Relaxed surfaces of Th3O4S (R-3m)

Miller indices refer to the conventional cell with roughly a = 4.0 Å, c = 29.7 Å. A slab's termination, or an adsorbate's site, needn't be the most stable one. Unless it was free, the lattice is the bulk crystal's, which may come from another functional.

A (10-14) slab (16 O, 4 S and 12 Th atoms), relaxed in r2SCAN+rVV10:
32
Lattice="3.941 0 0 0 11.0269 0 0 0 26.9521" pbc="T T F"
O 0 4.889 7.879
O 1.97 1.525 8.187
Th 1.97 6.015 8.613
S 0 8.269 8.697
Th 0 2.711 8.843
Th 1.97 10.45 9.195
O 1.97 3.92 9.555
O 0 0.491 9.777
O 1.97 6.332 10.878
O 0 2.875 11.192
Th 0 7.518 11.603
Th 1.97 4.096 11.945
S 1.97 9.604 11.911
Th 0 0.706 12.222
O 0 5.315 12.61
O 1.97 1.916 12.926
O 0 7.702 14.026
O 1.97 4.303 14.342
Th 1.97 8.913 14.73
S 0 0.015 15.041
Th 0 5.523 15.007
Th 1.97 2.101 15.349
O 1.97 6.744 15.76
O 0 3.287 16.074
O 1.97 9.128 17.175
O 0 5.699 17.397
Th 0 10.195 17.757
Th 1.97 6.907 18.109
S 1.97 1.35 18.255
Th 0 3.604 18.339
O 0 8.094 18.765
O 1.97 4.729 19.073

A (10-11) slab (32 O, 8 S and 24 Th atoms), relaxed in r2SCAN+rVV10:
64
Lattice="3.941 0 0 0 20.2167 0 0 0 29.1852" pbc="T T F"
S 0 0.243 7.932
O 1.97 4.308 8.505
O 0 14.413 8.527
Th 1.97 2.014 8.884
Th 0 12.171 8.927
O 1.97 17.674 9.326
O 0 7.596 9.357
Th 0 5.214 9.532
Th 1.97 15.345 9.531
O 1.97 12.938 9.691
O 0 2.837 9.762
Th 0 18.602 10.134
Th 1.97 8.483 10.192
O 1.97 6.137 10.556
O 0 16.268 10.562
S 1.97 0.324 11.192
S 0 10.415 11.213
O 0 4.691 11.834
O 1.97 14.797 11.825
Th 0 2.323 12.141
Th 1.97 12.426 12.14
O 1.97 8.043 12.521
O 0 18.168 12.545
Th 1.97 5.617 12.891
Th 0 15.729 12.882
O 1.97 3.23 13.227
O 0 13.324 13.204
Th 0 8.93 13.665
Th 1.97 19.018 13.653
O 0 6.562 13.906
O 1.97 16.669 13.904
S 0 0.762 14.583
S 1.97 10.883 14.602
O 1.97 5.083 15.279
O 0 15.193 15.281
Th 1.97 2.715 15.52
Th 0 12.843 15.532
O 0 8.415 15.958
O 1.97 18.538 15.982
Th 0 6.028 16.294
Th 1.97 16.133 16.304
O 1.97 13.694 16.64
O 0 3.602 16.664
Th 1.97 9.322 17.044
Th 0 19.435 17.046
O 1.97 6.953 17.351
O 0 17.064 17.36
S 1.97 1.229 17.972
S 0 11.321 17.993
O 0 5.507 18.629
O 1.97 15.594 18.623
Th 0 3.162 18.993
Th 1.97 13.26 19.051
O 1.97 8.808 19.424
O 0 18.924 19.495
Th 1.97 6.431 19.653
Th 0 16.516 19.654
O 1.97 4.049 19.828
O 0 14.188 19.86
Th 0 9.631 20.301
Th 1.97 19.691 20.259
O 0 7.337 20.68
O 1.97 17.448 20.658
S 1.97 11.402 21.254

A (10-17) slab (16 O, 4 S and 12 Th atoms), relaxed in r2SCAN+rVV10 with the first 11 atoms held:
32
Lattice="3.941 0 0 -1.9705 12.8181 0 0 0 26.6627" pbc="T T F"
O 0 12.581 11.609
Th 0 1.108 11.994
O 1.97 2.453 12.379
Th 0 10.717 13.086
O 1.97 5.133 13.159
S 1.97 8.577 13.331
O 1.97 12.022 13.504
Th 0 6.437 13.576
O 0 1.883 14.283
Th 1.97 3.228 14.669
O 0 4.574 15.054
O 1.97 0.789 7.903
S 1.97 4.012 8.045
Th 0 2.041 8.249
O 1.97 10.427 8.997
Th 0 11.742 9.367
O 0 0.265 9.74
O 0 2.908 10.351
Th 1.97 8.664 10.51
S 0 6.506 10.602
O 0 9.879 10.8
Th 1.97 4.356 10.92
Th 1.97 12.802 15.705
O 0 7.28 15.886
S 0 10.662 16.099
Th 1.97 8.488 16.151
O 1.97 1.404 16.351
O 1.97 4.068 16.932
Th 0 5.422 17.298
O 1.97 6.717 17.675
Th 1.97 2.313 18.368
O 0 3.492 18.751

A (11-26) slab (24 O, 6 S and 18 Th atoms), relaxed in r2SCAN+rVV10:
48
Lattice="6.826 0 0 2.2753 10.7896 0 0 0 27.1242" pbc="T T F"
Th 4.938 9.673 8.053
O 7.032 10.338 8.079
O 2.462 0.984 8.669
S 5.768 7.104 8.931
Th 4.611 1.719 9.13
O 6.781 2.54 9.329
O 3.293 9.536 9.55
O 4.514 3.936 9.804
Th 7.893 8.899 9.834
Th 6.649 4.609 10.224
O 5.702 0.301 10.567
Th 1.174 1.071 10.726
S 2.192 6.396 10.78
O 3.448 1.803 11.113
Th 4.467 8.221 11.427
O 1.247 3.328 11.638
Th 3.467 4.037 11.894
O 6.714 8.811 11.868
O 4.537 10.417 12.327
Th 4.567 0.339 12.707
S 5.68 5.843 12.665
O 6.833 1.147 12.899
Th 8.037 7.493 13.355
O 4.424 2.639 13.534
O 3.539 8.144 13.59
Th 6.752 3.291 13.769
O 7.956 9.636 14.225
Th 3.396 10.444 14.417
S 2.283 4.94 14.459
O 3.427 0.366 14.797
Th 4.497 6.746 15.23
O 1.25 1.972 15.256
O 6.717 7.455 15.486
Th 3.497 2.562 15.698
O 4.515 8.981 16.011
S 5.771 4.388 16.345
Th 6.79 9.712 16.398
O 2.261 10.482 16.557
Th 1.315 6.174 16.9
Th 6.897 1.884 17.291
O 3.45 6.847 17.32
O 4.671 1.247 17.574
O 8.009 8.243 17.795
Th 3.352 9.064 17.995
S 2.195 3.679 18.193
O 5.502 9.799 18.455
O 0.931 0.445 19.045
Th 3.026 1.11 19.072

A (0001) slab (8 O, 2 S and 6 Th atoms), relaxed in r2SCAN+rVV10 with the first 8 atoms held:
16
Lattice="3.941 0 0 -1.9705 3.413 0 0 0 34.093" pbc="T T F"
S 0 0 13.647
Th 0 2.275 15.476
O 1.97 1.138 16.239
O 0 2.275 17.854
Th 1.97 1.138 18.669
O 0 0 19.484
O 1.97 1.138 21.099
Th 0 0 21.862
O 0 0 7.877
Th 0 2.275 8.645
O 1.97 1.138 9.473
O 0 2.275 11.025
Th 1.97 1.138 11.817
S 0 2.275 23.694
Th 1.97 1.138 25.459
O 0 0 26.204
